Relaxed surfaces of BaLaGaO4 (P212121)

Miller indices refer to the conventional cell with roughly a = 5.9 Å, b = 7.3 Å, c = 10.0 Å. A slab's termination, or an adsorbate's site, needn't be the most stable one. Unless it was free, the lattice is the bulk crystal's, which may come from another functional.

A (120) slab with F added as an adsorbate (12 Ba, 1 F, 12 Ga, 12 La and 48 O atoms, net moment 1 μB), relaxed in r2SCAN with the first 51 atoms held:
85
Lattice="10.0108 0 0 0 13.8784 0 0 0 24.9069" pbc="T T F"
O 8 8.351 6.602
O 9.279 11.403 6.554
Ba 9.209 2.851 6.93
O 6.546 4.085 6.876
O 7.09 1.204 7.045
Ba 5.829 9.787 7.145
Ga 5.838 2.475 7.15
Ga 9.159 9.665 7.185
La 7.133 6.343 7.286
O 1.626 3.576 7.614
La 8.004 12.925 7.612
O 4.99 7.214 7.674
O 0.68 9.059 8.019
O 4.421 2.307 8.197
O 3.245 10.678 8.161
O 9.082 5.13 8.26
O 5.856 12.253 8.291
O 9.898 0.727 8.457
La 2.918 8.425 8.739
O 8.115 10.268 8.679
Ga 0.829 4.763 8.798
La 2.137 1.718 9.028
Ba 4.292 4.971 9.085
Ba 0.897 11.509 9.107
Ga 4.189 11.953 9.051
O 1.878 6.161 9.348
O 3.022 13.394 9.346
O 5.305 9.377 9.587
O 6.937 6.358 9.674
Ba 5.841 0.847 9.992
O 0.404 3.354 10
O 8.132 13.082 9.998
Ba 9.268 7.979 10.061
Ga 9.31 0.624 10.264
Ga 5.866 7.762 10.254
La 8.102 4.287 10.542
La 7.028 10.995 10.551
O 1.936 9.109 10.777
O 4.286 7.066 10.892
O 4.644 11.873 10.879
O 8.206 1.844 11.134
O 5.771 3.54 11.094
O 0.765 0.216 11.313
O 3.201 1.911 11.273
O 9.65 5.761 11.528
O 9.291 10.568 11.515
O 6.941 8.525 11.63
La 2.023 6.639 11.856
La 3.096 13.347 11.865
Ga 4.305 3.131 12.143
Ga 0.861 9.872 12.153
O 5.407 0.393 12.446
Ba 0.848 2.757 12.423
O 3.077 4.53 12.411
Ba 4.27 9.806 12.394
O 1.954 11.25 12.682
O 0.435 8.242 12.875
O 6.92 11.435 13.01
O 8.012 4.268 13.065
Ba 5.935 6.183 13.186
Ba 9.318 12.764 13.173
La 7.192 2.023 13.435
Ga 9.205 5.679 13.362
Ga 5.88 12.824 13.606
La 7.988 9.271 13.67
O 3.32 7.102 13.877
O 4.877 3.081 13.96
O 1.922 0.007 14.054
O 0.87 5.412 14.117
O 4.204 12.256 14.141
O 8.286 6.994 14.229
O 9.384 1.446 14.278
O 5.747 8.58 14.474
O 9.968 10.489 14.665
O 6.661 0.146 14.775
La 2.908 4.583 14.787
La 2.04 11.56 15.03
Ga 0.926 1.13 15.152
Ga 4.168 8.198 15.237
Ba 4.172 0.877 15.295
Ba 0.867 7.886 15.325
O 2.05 2.555 15.415
O 2.941 9.495 15.537
O 3.718 6.561 16.051
F 1.101 13.742 16.541

A (120) slab with F added as an adsorbate (12 Ba, 1 F, 12 Ga, 12 La and 48 O atoms, net moment 1 μB), relaxed in r2SCAN with the first 51 atoms held:
85
Lattice="10.0108 0 0 0 13.8784 0 0 0 24.9069" pbc="T T F"
O 8 8.351 6.602
O 9.279 11.403 6.554
Ba 9.209 2.851 6.93
O 6.546 4.085 6.876
O 7.09 1.204 7.045
Ba 5.829 9.787 7.145
Ga 5.838 2.475 7.15
Ga 9.159 9.665 7.185
La 7.133 6.343 7.286
O 1.626 3.576 7.614
La 8.004 12.925 7.612
O 4.99 7.214 7.674
O 0.68 9.059 8.019
O 4.421 2.307 8.197
O 3.245 10.678 8.161
O 9.082 5.13 8.26
O 5.856 12.253 8.291
O 9.898 0.727 8.457
La 2.918 8.425 8.739
O 8.115 10.268 8.679
Ga 0.829 4.763 8.798
La 2.137 1.718 9.028
Ba 4.292 4.971 9.085
Ba 0.897 11.509 9.107
Ga 4.189 11.953 9.051
O 1.878 6.161 9.348
O 3.022 13.394 9.346
O 5.305 9.377 9.587
O 6.937 6.358 9.674
Ba 5.841 0.847 9.992
O 0.404 3.354 10
O 8.132 13.082 9.998
Ba 9.268 7.979 10.061
Ga 9.31 0.624 10.264
Ga 5.866 7.762 10.254
La 8.102 4.287 10.542
La 7.028 10.995 10.551
O 1.936 9.109 10.777
O 4.286 7.066 10.892
O 4.644 11.873 10.879
O 8.206 1.844 11.134
O 5.771 3.54 11.094
O 0.765 0.216 11.313
O 3.201 1.911 11.273
O 9.65 5.761 11.528
O 9.291 10.568 11.515
O 6.941 8.525 11.63
La 2.023 6.639 11.856
La 3.096 13.347 11.865
Ga 4.305 3.131 12.143
Ga 0.861 9.872 12.153
O 5.441 0.394 12.38
Ba 0.828 2.901 12.393
O 3.116 4.556 12.391
Ba 4.239 9.664 12.354
O 1.909 11.235 12.823
O 7.996 4.244 13.025
O 0.272 8.369 13.008
O 6.89 11.435 13.055
Ba 5.86 6.037 13.289
Ba 9.367 12.689 13.28
La 7.116 2.033 13.391
Ga 9.182 5.643 13.366
Ga 5.876 12.87 13.577
O 3.087 7.377 13.69
La 7.817 9.141 13.689
O 4.897 3.085 13.941
O 0.842 5.324 14.115
O 4.127 12.457 14.071
O 9.374 1.571 14.185
O 8.23 6.907 14.255
O 5.651 8.52 14.399
O 6.657 0.149 14.79
La 2.991 4.559 14.8
O 9.912 10.223 14.833
O 1.254 13.389 15.083
Ga 0.803 1.225 15.164
Ga 4.118 7.896 15.209
La 2.434 11.359 15.296
O 2.128 2.387 15.423
Ba 0.864 7.713 15.374
Ba 4.282 0.72 15.736
O 4.215 6.143 15.804
O 2.973 9.182 15.843
F 3.443 12.622 16.993

A (120) slab with F added as an adsorbate (12 Ba, 1 F, 12 Ga, 12 La and 48 O atoms, net moment 1 μB), relaxed in r2SCAN with the first 51 atoms held:
85
Lattice="10.0108 0 0 0 13.8784 0 0 0 24.9069" pbc="T T F"
O 8 8.351 6.602
O 9.279 11.403 6.554
Ba 9.209 2.851 6.93
O 6.546 4.085 6.876
O 7.09 1.204 7.045
Ba 5.829 9.787 7.145
Ga 5.838 2.475 7.15
Ga 9.159 9.665 7.185
La 7.133 6.343 7.286
O 1.626 3.576 7.614
La 8.004 12.925 7.612
O 4.99 7.214 7.674
O 0.68 9.059 8.019
O 4.421 2.307 8.197
O 3.245 10.678 8.161
O 9.082 5.13 8.26
O 5.856 12.253 8.291
O 9.898 0.727 8.457
La 2.918 8.425 8.739
O 8.115 10.268 8.679
Ga 0.829 4.763 8.798
La 2.137 1.718 9.028
Ba 4.292 4.971 9.085
Ba 0.897 11.509 9.107
Ga 4.189 11.953 9.051
O 1.878 6.161 9.348
O 3.022 13.394 9.346
O 5.305 9.377 9.587
O 6.937 6.358 9.674
Ba 5.841 0.847 9.992
O 0.404 3.354 10
O 8.132 13.082 9.998
Ba 9.268 7.979 10.061
Ga 9.31 0.624 10.264
Ga 5.866 7.762 10.254
La 8.102 4.287 10.542
La 7.028 10.995 10.551
O 1.936 9.109 10.777
O 4.286 7.066 10.892
O 4.644 11.873 10.879
O 8.206 1.844 11.134
O 5.771 3.54 11.094
O 0.765 0.216 11.313
O 3.201 1.911 11.273
O 9.65 5.761 11.528
O 9.291 10.568 11.515
O 6.941 8.525 11.63
La 2.023 6.639 11.856
La 3.096 13.347 11.865
Ga 4.305 3.131 12.143
Ga 0.861 9.872 12.153
Ba 4.276 9.727 12.307
O 5.403 0.385 12.392
Ba 0.845 2.913 12.425
O 3.127 4.559 12.41
O 1.929 11.28 12.717
O 0.459 8.254 12.904
O 8.011 4.252 13.049
O 6.87 11.478 13.021
Ba 5.891 6.111 13.217
Ga 9.176 5.688 13.344
Ba 9.25 12.692 13.297
La 7.123 2.04 13.379
Ga 5.817 12.862 13.602
La 7.963 9.239 13.675
O 4.919 2.993 13.94
O 3.263 7.116 13.93
O 0.858 5.372 13.992
O 4.053 12.49 14.127
O 9.393 1.428 14.203
O 8.261 6.981 14.24
O 5.701 8.781 14.353
O 9.915 10.495 14.711
O 6.621 0.159 14.783
La 2.874 4.703 14.912
La 2.048 11.282 15.104
Ga 0.807 1.228 15.225
O 2.081 2.477 15.178
Ga 4.252 8.142 15.226
Ba 4.2 0.891 15.467
Ba 0.774 7.695 15.461
O 4.627 6.338 15.599
O 1.509 13.517 15.583
O 2.967 9.277 15.802
F 1.87 5.767 16.702

A (120) slab (12 Ba, 12 Ga, 12 La and 48 O atoms), relaxed in r2SCAN with the first 51 atoms held:
84
Lattice="10.0108 0 0 0 13.8784 0 0 0 24.9069" pbc="T T F"
O 8 8.351 6.602
O 9.279 11.403 6.554
Ba 9.209 2.851 6.93
O 6.546 4.085 6.876
O 7.09 1.204 7.045
Ba 5.829 9.787 7.145
Ga 5.838 2.475 7.15
Ga 9.159 9.665 7.185
La 7.133 6.343 7.286
O 1.626 3.576 7.614
La 8.004 12.925 7.612
O 4.99 7.214 7.674
O 0.68 9.059 8.019
O 4.421 2.307 8.197
O 3.245 10.678 8.161
O 9.082 5.13 8.26
O 5.856 12.253 8.291
O 9.898 0.727 8.457
La 2.918 8.425 8.739
O 8.115 10.268 8.679
Ga 0.829 4.763 8.798
La 2.137 1.718 9.028
Ba 4.292 4.971 9.085
Ba 0.897 11.509 9.107
Ga 4.189 11.953 9.051
O 1.878 6.161 9.348
O 3.022 13.394 9.346
O 5.305 9.377 9.587
O 6.937 6.358 9.674
Ba 5.841 0.847 9.992
O 0.404 3.354 10
O 8.132 13.082 9.998
Ba 9.268 7.979 10.061
Ga 9.31 0.624 10.264
Ga 5.866 7.762 10.254
La 8.102 4.287 10.542
La 7.028 10.995 10.551
O 1.936 9.109 10.777
O 4.286 7.066 10.892
O 4.644 11.873 10.879
O 8.206 1.844 11.134
O 5.771 3.54 11.094
O 0.765 0.216 11.313
O 3.201 1.911 11.273
O 9.65 5.761 11.528
O 9.291 10.568 11.515
O 6.941 8.525 11.63
La 2.023 6.639 11.856
La 3.096 13.347 11.865
Ga 4.305 3.131 12.143
Ga 0.861 9.872 12.153
Ba 4.263 9.655 12.343
O 5.409 0.401 12.408
Ba 0.835 2.909 12.415
O 3.127 4.553 12.41
O 1.932 11.277 12.732
O 0.298 8.257 12.819
O 8.027 4.24 13.061
O 6.885 11.473 13.058
Ba 5.903 6.125 13.301
Ba 9.299 12.663 13.32
La 7.142 2.038 13.38
Ga 9.195 5.681 13.355
Ga 5.835 12.871 13.609
O 3.107 7.37 13.727
La 7.924 9.209 13.667
O 4.893 3.028 13.95
O 0.851 5.381 14.115
O 4.078 12.502 14.147
O 9.426 1.452 14.21
O 8.252 6.956 14.247
O 5.686 8.574 14.387
O 9.997 10.42 14.733
O 6.631 0.18 14.793
La 2.998 4.709 14.795
La 2.129 11.29 15.12
Ga 4.153 7.97 15.22
Ga 0.832 1.281 15.257
Ba 0.823 7.847 15.262
O 2.083 2.553 15.363
Ba 4.202 0.904 15.474
O 1.543 13.551 15.527
O 2.995 9.284 15.806
O 4.274 6.231 15.85
